Cs2GeF2Br2Cl2 (Fmmm)

This crystal was modelled from Cs2GeF2Cl4 (I4/mmm; itself a constructed crystal) by replacing 50% of the Cl by Br in an ordered pattern.

VASP relaxed the cell in HSE06, with PBE PAW potentials (F, Cl, Ge_d, Br, Cs_sv), a 520 eV cutoff, Gaussian smearing of 0.02 eV, 25% exact exchange screened at 0.2 1/Å, and energies, forces and stresses corrected to twice the k-points along each axis by r2SCAN's change. A copy was also relaxed with r2SCAN (VASP) and the machine-learned potential PET-MAD-S 1.6.

Computing times, on virtual CPUs of a shared Intel Xeon server
Method | k-points | One run
HSE06 (VASP) | 2×2×2 | 7.5 min on 2 CPUs
r2SCAN (VASP) | 5×5×5 | 4.3 min on 6 CPUs
rMS-RPBEl (VASP) | 5×5×5 | 6 min on 4 CPUs
r2SCAN+rVV10 (VASP) | 5×5×5 | 11 min on 6 CPUs
DD-RSH-CAM (VASP) | 3×3×3 | 3.6 min on 16 CPUs
PET-MAD-S 1.6 | n/a | under 1 s on 1 CPU
One run is the wall time to compute the 9-atom cell from scratch, at fixed geometry with those k-points, plus any analysis of its bands, orbitals and charges, which differs between methods. One run of DD-RSH-CAM (VASP) leaves out the run for its permittivity. Semilocal runs correct the energies, forces and stresses of HSE06 (VASP) for a coarse k-mesh, and a single run's time leaves them out.

The formation energy's elemental references include the Br2 molecule. The HSE06 k-mesh is coarse, which can put its gap about 0.05 eV off.

Property | Method and value
Band gap (eV) | HSE06 gives 4.04, r2SCAN gives 2.91
Formation energy (eV/atom) | HSE06 gives −1.864, r2SCAN gives −1.994, PET-MAD-S 1.6 gives −1.998
Volume per atom (Å³) | HSE06 gives 31.57, r2SCAN gives 30.06, PET-MAD-S 1.6 gives 29.96
Harmonic-mean electron mass (m_e) | r2SCAN gives 0.689

In HSE06 the gap is direct; the valence edge is mainly Br p and Cl p. The hybrid DD-RSH-CAM in the program VASP disagrees on the band gap, giving 6.25 eV.

At 0 K, PET-MAD-S 1.6 finds a vibration that is very soft or unstable.

The crystal is orthorhombic (Fmmm). Its primitive cell in POSCAR format:
Cs2GeF2Br2Cl2
1.0
-3.7882 3.7882 5.2246
3.7882 -3.7882 5.2246
3.589 3.589 -5.2246
F Br Cl Ge Cs
2 2 2 1 2
Direct
0.1721 0.1721 0
0.8279 0.8279 0
0.2441 0.2441 0.4881
0.7559 0.7559 0.5119
0.2154 0.7846 0
0.7846 0.2154 0
0 0 0
0.75 0.25 0.5
0.25 0.75 0.5